Relaxed crystal structures

Ni3Ga3SnGe2 (P3m1), relaxed in r2SCAN:
{"group": "P3m1", "cell": {"a": 4.037, "c": 9.978}, "sites": [["Ni", "1a", 0, 0, 0], ["Ni", "1c", "2/3", "1/3", 0.3572], ["Ni", "1b", "1/3", "2/3", 0.6797], ["Sn", "1a", 0, 0, 0.2573], ["Ge", "1c", "2/3", "1/3", 0.599], ["Ge", "1b", "1/3", "2/3", 0.923], ["Ga", "1a", 0, 0, 0.7569], ["Ga", "1c", "2/3", "1/3", 0.0824], ["Ga", "1b", "1/3", "2/3", 0.4381]]}

Ni4SnAsP2 (Pmn21), relaxed in r2SCAN:
{"group": "Pmn2_1", "cell": {"a": 3.468, "b": 12.86, "c": 4.976}, "sites": [["Sn", "2a", 0, 0.9529, 0.289], ["Ni", "2a", 0, 0.1387, 0.4822], ["Ni", "2a", 0, 0.1815, -0.0061], ["P", "2a", 0, 0.2994, 0.6825], ["P", "2a", 0, 0.7841, 0.7737], ["Ni", "2a", 0, 0.6602, 0.471], ["Ni", "2a", 0, 0.6162, 0.9715], ["As", "2a", 0, 0.4498, 0.1723]]}

Ni4SnP3 (Pmn21), relaxed in r2SCAN:
{"group": "Pmn2_1", "cell": {"a": 3.43, "b": 12.653, "c": 4.947}, "sites": [["Sn", "2a", 0, 0.951, 0.289], ["Ni", "2a", 0, 0.1412, 0.4768], ["Ni", "2a", 0, 0.1879, -0.0114], ["P", "2a", 0, 0.3057, 0.6746], ["P", "2a", 0, 0.7777, 0.7672], ["Ni", "2a", 0, 0.644, 0.4707], ["Ni", "2a", 0, 0.606, 0.9635], ["P", "2a", 0, 0.4537, 0.1866]]}

Ni5SnAsP3 (Cmc21), no spin, relaxed in r2SCAN:
{"group": "Cmc2_1", "cell": {"a": 3.462, "b": 31.777, "c": 4.947}, "sites": [["Ni", "4a", 0, -0.0053, 1.0457], ["Ni", "4a", 0, 0.5945, -0.016], ["Ni", "4a", 0, 0.6119, 0.486], ["Ni", "4a", 0, 0.1762, 0.4612], ["Ni", "4a", 0, 0.1939, -0.0274], ["As", "4a", 0, 0.0673, 0.2827], ["P", "4a", 0, 0.5288, 0.8121], ["P", "4a", 0, 0.6623, 0.1824], ["P", "4a", 0, 0.1285, 0.7742], ["Sn", "4a", 0, 0.2693, 0.1636]]}

Ni5SnSiP3 (Cmc21), relaxed in r2SCAN:
{"group": "Cmc2_1", "cell": {"a": 3.444, "b": 30.575, "c": 4.967}, "sites": [["Ni", "4a", 0, 0.0062, 0.99], ["Ni", "4a", 0, 0.5874, 0.0005], ["Ni", "4a", 0, 0.6026, 0.5027], ["Ni", "4a", 0, 0.1716, 0.4863], ["Ni", "4a", 0, 0.1923, -0.0002], ["Si", "4a", 0, 0.0636, 0.2967], ["P", "4a", 0, 0.5318, 0.6993], ["P", "4a", 0, 0.6582, 0.2065], ["P", "4a", 0, 0.1249, 0.8076], ["Sn", "4a", 0, 0.2708, 0.1839]]}
